Relaxed crystal structures

Ca2Pt4Zn3 (Cmce), relaxed in r2SCAN:
{"group": "Cmce", "cell": {"a": 5.581, "b": 15.348, "c": 7.394}, "sites": [["Ca", "8f", 0, 0.1031, 0.4063], ["Pt", "8e", 0.25, 0.4323, 0.25], ["Pt", "8f", 0, 0.1737, 0.0181], ["Zn", "4a", 0, 0, 0], ["Zn", "8e", 0.25, 0.2638, 0.25]]}

YPt2Zn3 (P6/mmm), relaxed in r2SCAN:
{"group": "P6/mmm", "cell": {"a": 5.264, "c": 4.252}, "sites": [["Y", "1a", 0, 0, 0], ["Pt", "2c", "1/3", "2/3", 0], ["Zn", "3g", 0.5, 0, 0.5]]}

ThPt2Zn4 (P42/mnm), relaxed in r2SCAN:
{"group": "P4_2/mnm", "cell": {"a": 7.562, "c": 4.237}, "sites": [["Th", "2a", 0, 0, 0], ["Pt", "4f", 0.2837, 0.2837, 0], ["Zn", "8i", 0.1492, 0.5935, 0]]}

ThPt2Zn4 (I4/mmm), relaxed in r2SCAN:
{"group": "I4/mmm", "cell": {"a": 6.546, "c": 5.43}, "sites": [["Th", "2a", 0, 0, 0], ["Pt", "4d", 0, 0.5, 0.25], ["Zn", "8h", 0.3128, 0.3128, 0]]}

HfPt2Zn4 (I4/mmm), relaxed in r2SCAN:
{"group": "I4/mmm", "cell": {"a": 6.334, "c": 5.333}, "sites": [["Hf", "2a", 0, 0, 0], ["Pt", "4d", 0, 0.5, 0.25], ["Zn", "8h", 0.3076, 0.3076, 0]]}

HfPtZn (Cmcm), relaxed in r2SCAN:
{"group": "Cmcm", "cell": {"a": 4.322, "b": 9.024, "c": 5.24}, "sites": [["Hf", "4c", 0, 0.2964, 0.25], ["Pt", "4c", 0, 0.6086, 0.25], ["Zn", "4a", 0, 0, 0]]}

HfPtZn (Pnma), relaxed in r2SCAN:
{"group": "Pnma", "cell": {"a": 6.423, "b": 4.241, "c": 7.543}, "sites": [["Hf", "4c", 0.0191, 0.25, 0.6863], ["Zn", "4c", 0.1427, 0.25, 0.0614], ["Pt", "4c", 0.7404, 0.25, 0.1106]]}

La3Pt2Zn3 (Cmcm), relaxed in r2SCAN:
{"group": "Cmcm", "cell": {"a": 4.313, "b": 10.935, "c": 16.163}, "sites": [["La", "4c", 0, 0.1092, 0.25], ["La", "8f", 0, 0.3722, 0.0914], ["Pt", "8f", 0, 0.3254, 0.6163], ["Zn", "4c", 0, 0.8185, 0.25], ["Zn", "8f", 0, 0.0864, 0.0522]]}

PrPt2Zn4 (P42/mnm), relaxed in r2SCAN:
{"group": "P4_2/mnm", "cell": {"a": 7.611, "c": 4.206}, "sites": [["Pr", "2a", 0, 0, 0], ["Pt", "4f", 0.2814, 0.2814, 0], ["Zn", "8i", 0.149, 0.5926, 0]]}

Y3Pt2Zn3 (Cmcm), relaxed in r2SCAN:
{"group": "Cmcm", "cell": {"a": 4.101, "b": 10.243, "c": 15.666}, "sites": [["Y", "4c", 0, 0.1508, 0.25], ["Y", "8f", 0, 0.424, 0.1065], ["Pt", "8f", 0, 0.2848, 0.6131], ["Zn", "4c", 0, 0.8627, 0.25], ["Zn", "8f", 0, 0.1304, 0.0326]]}

HfPtZn (Cmcm), relaxed in PBEsol:
{"group": "Cmcm", "cell": {"a": 4.295, "b": 8.988, "c": 5.208}, "sites": [["Hf", "4c", 0, 0.2958, 0.25], ["Pt", "4c", 0, 0.6078, 0.25], ["Zn", "4a", 0, 0, 0]]}

HfPtZn (Pnma), relaxed in PBEsol:
{"group": "Pnma", "cell": {"a": 6.351, "b": 4.226, "c": 7.518}, "sites": [["Hf", "4c", 0.0202, 0.25, 0.6871], ["Zn", "4c", 0.1458, 0.25, 0.0614], ["Pt", "4c", 0.7416, 0.25, 0.1112]]}
